Relaxed structures from a DFT study of atomic P adsorbed on Al-terminated Al3Ti(110)

They can include metastable forms and reference structures, such as a clean host or a free molecule. Learned potentials proposed many of the starting structures, and made any amorphous part.

A slab (Al66PTi18), relaxed in rev-vdW-DF2 with the first 48 atoms held:
85
Lattice="10.842 0 0 -2.7105 12.9145 0 0 0 22.5" pbc="T T F"
Al 1.355 2.152 6
Al 4.066 2.152 6
Al 6.776 2.152 6
Al 9.487 2.152 6
Al -1.355 6.457 6
Al 1.355 6.457 6
Al 4.066 6.457 6
Al 6.776 6.457 6
Al -1.355 10.762 6
Al 1.355 10.762 6
Al 4.066 10.762 6
Al 6.776 10.762 6
Al 0 0 7.355
Ti 2.711 0 7.355
Al 5.421 0 7.355
Ti 8.132 0 7.355
Ti 0 4.305 7.355
Al 2.71 4.305 7.355
Ti 5.421 4.305 7.355
Al 8.132 4.305 7.355
Al 0 8.61 7.355
Ti 2.711 8.61 7.355
Al 5.421 8.61 7.355
Ti 8.131 8.61 7.355
Al 1.355 2.152 8.71
Al 4.066 2.152 8.71
Al 6.776 2.152 8.71
Al 9.487 2.152 8.71
Al -1.355 6.457 8.71
Al 1.355 6.457 8.71
Al 4.066 6.457 8.71
Al 6.776 6.457 8.71
Al -1.355 10.762 8.71
Al 1.355 10.762 8.71
Al 4.066 10.762 8.71
Al 6.776 10.762 8.71
Ti 0 0 10.066
Al 2.711 0 10.066
Ti 5.421 0 10.066
Al 8.132 0 10.066
Al 0 4.305 10.066
Ti 2.71 4.305 10.066
Al 5.421 4.305 10.066
Ti 8.132 4.305 10.066
Ti 0 8.61 10.066
Al 2.711 8.61 10.066
Ti 5.421 8.61 10.066
Al 8.131 8.61 10.066
Al 1.359 2.153 11.391
Al 4.062 2.153 11.392
Al 1.355 6.457 11.407
Al 4.065 6.459 11.408
Al 6.777 6.457 11.41
Al 9.486 6.455 11.408
Al -1.36 10.772 11.413
Al 1.36 10.771 11.412
Al 4.062 10.752 11.395
Al 6.779 10.752 11.394
Al 6.776 2.141 11.452
Al 9.487 2.141 11.452
Ti 2.711 0 12.77
Ti 0.007 4.304 12.774
Ti 5.413 4.303 12.775
Ti 2.705 8.6 12.782
Ti 8.135 8.598 12.788
Ti 8.131 0.028 12.897
Al 2.71 4.315 12.947
Al 8.131 4.324 12.918
Al -2.687 12.904 12.899
Al 2.687 12.906 12.898
Al 0 8.588 12.978
Al 5.419 8.589 12.972
Al 1.396 2.145 14.041
Al 4.024 2.144 14.041
Al 4.044 10.729 14.035
Al 6.797 10.73 14.036
Al -1.35 6.449 14.067
Al 1.358 6.45 14.067
Al 4.061 6.451 14.067
Al 6.77 6.451 14.07
Al -1.353 10.746 14.067
Al 1.352 10.746 14.066
Al 6.647 2.363 14.206
Al 9.615 2.367 14.208
P 8.133 0.888 15.22

A slab (Al66PTi18), relaxed in rev-vdW-DF2 with the first 48 atoms held:
85
Lattice="10.842 0 0 -2.7105 12.9145 0 0 0 22.5" pbc="T T F"
Al 1.355 2.152 6
Al 4.066 2.152 6
Al 6.776 2.152 6
Al 9.487 2.152 6
Al -1.355 6.457 6
Al 1.355 6.457 6
Al 4.066 6.457 6
Al 6.776 6.457 6
Al -1.355 10.762 6
Al 1.355 10.762 6
Al 4.066 10.762 6
Al 6.776 10.762 6
Al 0 0 7.355
Ti 2.711 0 7.355
Al 5.421 0 7.355
Ti 8.132 0 7.355
Ti 0 4.305 7.355
Al 2.71 4.305 7.355
Ti 5.421 4.305 7.355
Al 8.132 4.305 7.355
Al 0 8.61 7.355
Ti 2.711 8.61 7.355
Al 5.421 8.61 7.355
Ti 8.131 8.61 7.355
Al 1.355 2.152 8.71
Al 4.066 2.152 8.71
Al 6.776 2.152 8.71
Al 9.487 2.152 8.71
Al -1.355 6.457 8.71
Al 1.355 6.457 8.71
Al 4.066 6.457 8.71
Al 6.776 6.457 8.71
Al -1.355 10.762 8.71
Al 1.355 10.762 8.71
Al 4.066 10.762 8.71
Al 6.776 10.762 8.71
Ti 0 0 10.066
Al 2.711 0 10.066
Ti 5.421 0 10.066
Al 8.132 0 10.066
Al 0 4.305 10.066
Ti 2.71 4.305 10.066
Al 5.421 4.305 10.066
Ti 8.132 4.305 10.066
Ti 0 8.61 10.066
Al 2.711 8.61 10.066
Ti 5.421 8.61 10.066
Al 8.131 8.61 10.066
Al 6.768 2.145 11.407
Al 1.354 2.157 11.411
Al 4.064 2.157 11.413
Al 9.479 2.15 11.408
Al 1.342 6.459 11.413
Al 4.053 6.457 11.396
Al 6.777 6.456 11.414
Al 9.484 6.452 11.388
Al -1.357 10.763 11.391
Al 1.344 10.761 11.414
Al 4.051 10.764 11.396
Al 6.777 10.763 11.415
Ti 2.713 0.013 12.774
Ti 0.002 4.29 12.774
Ti 5.412 4.319 12.791
Ti 2.648 8.61 12.761
Al 5.292 8.611 12.751
Ti 8.074 8.609 12.845
Ti 5.411 12.901 12.794
Al 0.017 0.059 12.937
Al 8.147 4.246 12.932
Al 5.411 0.026 12.964
Al 2.702 4.274 12.969
Al -0.034 8.612 12.98
Al -1.33 6.393 14.018
Al -1.332 10.829 14.022
Al 9.49 2.143 14.075
Al 1.361 2.155 14.077
Al 4.065 2.157 14.073
Al 6.774 2.151 14.07
Al 6.773 6.312 14.111
Al 4.032 6.441 14.054
Al 1.347 6.457 14.06
Al 1.346 10.764 14.063
Al 4.032 10.775 14.053
Al 6.774 10.906 14.114
P 6.527 8.609 14.852

A slab (Al66PTi18), relaxed in rev-vdW-DF2 with the first 48 atoms held:
85
Lattice="10.842 0 0 -2.7105 12.9145 0 0 0 22.5" pbc="T T F"
Al 1.355 2.152 6
Al 4.066 2.152 6
Al 6.776 2.152 6
Al 9.487 2.152 6
Al -1.355 6.457 6
Al 1.355 6.457 6
Al 4.066 6.457 6
Al 6.776 6.457 6
Al -1.355 10.762 6
Al 1.355 10.762 6
Al 4.066 10.762 6
Al 6.776 10.762 6
Al 0 0 7.355
Ti 2.711 0 7.355
Al 5.421 0 7.355
Ti 8.132 0 7.355
Ti 0 4.305 7.355
Al 2.71 4.305 7.355
Ti 5.421 4.305 7.355
Al 8.132 4.305 7.355
Al 0 8.61 7.355
Ti 2.711 8.61 7.355
Al 5.421 8.61 7.355
Ti 8.131 8.61 7.355
Al 1.355 2.152 8.71
Al 4.066 2.152 8.71
Al 6.776 2.152 8.71
Al 9.487 2.152 8.71
Al -1.355 6.457 8.71
Al 1.355 6.457 8.71
Al 4.066 6.457 8.71
Al 6.776 6.457 8.71
Al -1.355 10.762 8.71
Al 1.355 10.762 8.71
Al 4.066 10.762 8.71
Al 6.776 10.762 8.71
Ti 0 0 10.066
Al 2.711 0 10.066
Ti 5.421 0 10.066
Al 8.132 0 10.066
Al 0 4.305 10.066
Ti 2.71 4.305 10.066
Al 5.421 4.305 10.066
Ti 8.132 4.305 10.066
Ti 0 8.61 10.066
Al 2.711 8.61 10.066
Ti 5.421 8.61 10.066
Al 8.131 8.61 10.066
Al 1.369 2.152 11.397
Al 4.081 2.15 11.413
Al 6.78 2.158 11.388
Al 9.487 2.153 11.414
Al -1.346 6.465 11.407
Al 1.358 6.452 11.413
Al 4.068 6.453 11.411
Al 6.785 6.459 11.408
Al -1.339 10.76 11.397
Al 1.368 10.763 11.414
Al 4.068 10.761 11.391
Al 6.776 10.763 11.415
Al 0.133 -0.001 12.749
Ti 2.777 -0.001 12.76
Ti 8.19 0.001 12.848
Ti 0.011 4.29 12.791
Ti 5.421 4.32 12.774
Ti 2.71 8.597 12.774
Ti 8.144 8.623 12.794
Al 8.117 4.363 12.931
Al 5.405 8.55 12.936
Al 2.721 4.337 12.969
Al 0.013 8.582 12.964
Al 2.748 12.912 12.982
Al 6.754 2.214 14.018
Al 4.046 10.697 14.021
Al 1.392 2.171 14.054
Al 4.076 2.152 14.061
Al 9.489 2.297 14.109
Al -1.351 6.459 14.07
Al 1.357 6.453 14.073
Al 4.062 6.455 14.078
Al 6.775 6.466 14.075
Al 6.778 10.617 14.112
Al -1.319 10.747 14.055
Al 1.367 10.76 14.063
P 9.743 0 14.85
